Relaxed crystal structures

CmHBr2 (P63/mmc), relaxed in r2SCAN+rVV10:
{"group": "P6_3/mmc", "cell": {"a": 3.907, "c": 14.011}, "sites": [["Cm", "2b", 0, 0, 0.25], ["H", "2c", "1/3", "2/3", 0.25], ["Br", "4f", "1/3", "2/3", 0.6116]]}

CmBr3 (Cmcm), relaxed in r2SCAN+rVV10:
{"group": "Cmcm", "cell": {"a": 4.046, "b": 12.669, "c": 9.12}, "sites": [["Cm", "4c", 0, 0.2431, 0.25], ["Br", "4c", 0, 0.5816, 0.25], ["Br", "8f", 0, 0.1452, 0.5653]]}

Cs3Cm2Br9 (P-3m1), relaxed in r2SCAN+rVV10:
{"group": "P-3m1", "cell": {"a": 7.88, "c": 9.799}, "sites": [["Cs", "1a", 0, 0, 0], ["Cs", "2d", "1/3", "2/3", 0.6505], ["Cm", "2d", "1/3", "2/3", 0.1888], ["Br", "3e", 0.5, 0, 0], ["Br", "6i", 0.1615, 0.8385, 0.3343]]}

YCmBr6 (R3), relaxed in r2SCAN+rVV10:
{"group": "R3", "cell": {"a": 7.16, "c": 19.01}, "sites": [["Cm", "3a", 0, 0, 0.3333], ["Y", "3a", 0, 0, 0.6658], ["Br", "9b", 0.3527, 0.0079, 0.0835], ["Br", "9b", 0.6519, 0.0057, 0.915]]}

BiCmBr6 (R3), relaxed in r2SCAN+rVV10:
{"group": "R3", "cell": {"a": 7.193, "c": 19.017}, "sites": [["Cm", "3a", 0, 0, 0.3333], ["Bi", "3a", 0, 0, 0.6657], ["Br", "9b", 0.3429, 0.0007, 0.0847], ["Br", "9b", 0.6551, 0.9977, 0.914]]}

LaCmBr6 (R3), relaxed in r2SCAN+rVV10:
{"group": "R3", "cell": {"a": 7.425, "c": 18.983}, "sites": [["Cm", "3a", 0, 0, 0.3333], ["La", "3a", 0, 0, 0.6652], ["Br", "9b", 0.3502, 0.9926, 0.0851], ["Br", "9b", 0.6451, 0.9891, 0.9146]]}

YCmBr6 (Pn-3), relaxed in r2SCAN+rVV10:
{"group": "Pn-3", "origin": 2, "cell": {"a": 10.509}, "sites": [["Cm", "4b", 0, 0, 0], ["Y", "4c", 0.5, 0.5, 0.5], ["Br", "24h", 0.2532, 0.9371, 0.0741]]}

BiCmBr6 (R-3), relaxed in r2SCAN+rVV10:
{"group": "R-3", "cell": {"a": 11.684, "c": 7.471}, "sites": [["Cm", "3a", 0, 0, 0], ["Bi", "3b", 0, 0, 0.5], ["Br", "18f", 0.1876, -0.0007, 0.249]]}

BiCmBr6 (P-31c), relaxed in r2SCAN+rVV10:
{"group": "P-31c", "cell": {"a": 7.17, "c": 12.752}, "sites": [["Cm", "2c", "1/3", "2/3", 0.25], ["Bi", "2d", "2/3", "1/3", 0.25], ["Br", "12i", 0.3398, 0.9992, 0.377]]}

CmSbBr6 (R3), relaxed in r2SCAN+rVV10:
{"group": "R3", "cell": {"a": 7.13, "c": 18.944}, "sites": [["Cm", "3a", 0, 0, 0.3333], ["Sb", "3a", 0, 0, 0.6654], ["Br", "9b", 0.3459, 0.0071, 0.0837], ["Br", "9b", 0.6562, 0.0034, 0.9141]]}

SbBr3 (R-3), no spin, relaxed in r2SCAN+rVV10:
{"group": "R-3", "cell": {"a": 7.097, "c": 19.406}, "sites": [["Sb", "6c", 0, 0, 0.3451], ["Br", "18f", 0.3185, 0.97, 0.0844]]}

BiCmBr6 (R3), relaxed in HSE06+D3:
{"group": "R3", "cell": {"a": 7.091, "c": 18.454}, "sites": [["Cm", "3a", 0, 0, 0.3333], ["Bi", "3a", 0, 0, 0.6655], ["Br", "9b", 0.3355, 0.0016, 0.086], ["Br", "9b", 0.6634, 0.9985, 0.9124]]}

BiCmBr6 (Amm2), relaxed in r2SCAN+rVV10:
{"group": "Amm2", "cell": {"a": 9.131, "b": 4.039, "c": 12.758}, "sites": [["Cm", "2a", 0, 0, 0.243], ["Bi", "2b", 0.5, 0, 0.7603], ["Br", "2a", 0, 0, 0.5823], ["Br", "2b", 0.5, 0, 0.4208], ["Br", "4c", 0.3133, 0, 0.1448], ["Br", "4c", 0.1828, 0, 0.8557]]}

BiCmBr6 (P21/m), relaxed in r2SCAN+rVV10:
{"group": "P2_1/m", "cell": {"a": 8.136, "b": 9.067, "c": 6.707, "beta": 107.72}, "sites": [["Cm", "2e", 0.1212, 0.25, 0.487], ["Bi", "2e", 0.6192, 0.25, 0.4644], ["Br", "2e", 0.2894, 0.25, 0.1602], ["Br", "2e", 0.7907, 0.25, 0.1569], ["Br", "4f", 0.0692, 0.5644, 0.2904], ["Br", "4f", 0.5758, 0.5656, 0.29]]}
